Relaxed structures: P63mc CdS(10-10) on P63/mmc InSe(0001)

1 cell of CdS(10-10) on 2 of InSe(0001), with [1-210] along [11-20]; the film is strained by +3.1% and −3.0% in the plane and +0.4% along its normal. The learned potential PET-MAD placed the film on the substrate, for up to three pairs of terminations. DFT then relaxed up to 6 Å on each side of the interface, with the rest of the substrate held and the rest of the film rigid, and the same atoms of each slab alone.

The strained slab of P63mc CdS(10-10) alone (12 Cd and 12 S atoms), relaxed in r2SCAN+rVV10:
24
Lattice="4.0256 0 0 0 6.9726 0 0 0 33.6" pbc="T T F"
S 1.972 3.098 7.033
Cd 1.979 5.374 7.804
Cd 3.986 2.338 8.301
S 3.99 6.706 8.451
S 3.988 3.265 10.737
Cd 3.989 5.813 10.853
Cd 1.975 2.392 12
S 1.976 6.795 12.017
S 1.976 3.308 14.367
Cd 1.976 5.88 14.384
Cd 3.987 2.392 15.606
S 3.989 6.795 15.623
S 3.988 3.308 17.974
Cd 3.989 5.88 17.99
Cd 1.975 2.392 19.212
S 1.976 6.795 19.23
S 1.976 3.308 21.58
Cd 1.976 5.88 21.596
Cd 3.988 2.328 22.743
S 3.989 6.752 22.866
S 3.988 3.211 25.15
Cd 3.992 5.819 25.293
Cd 1.974 1.874 25.795
S 1.979 6.57 26.567
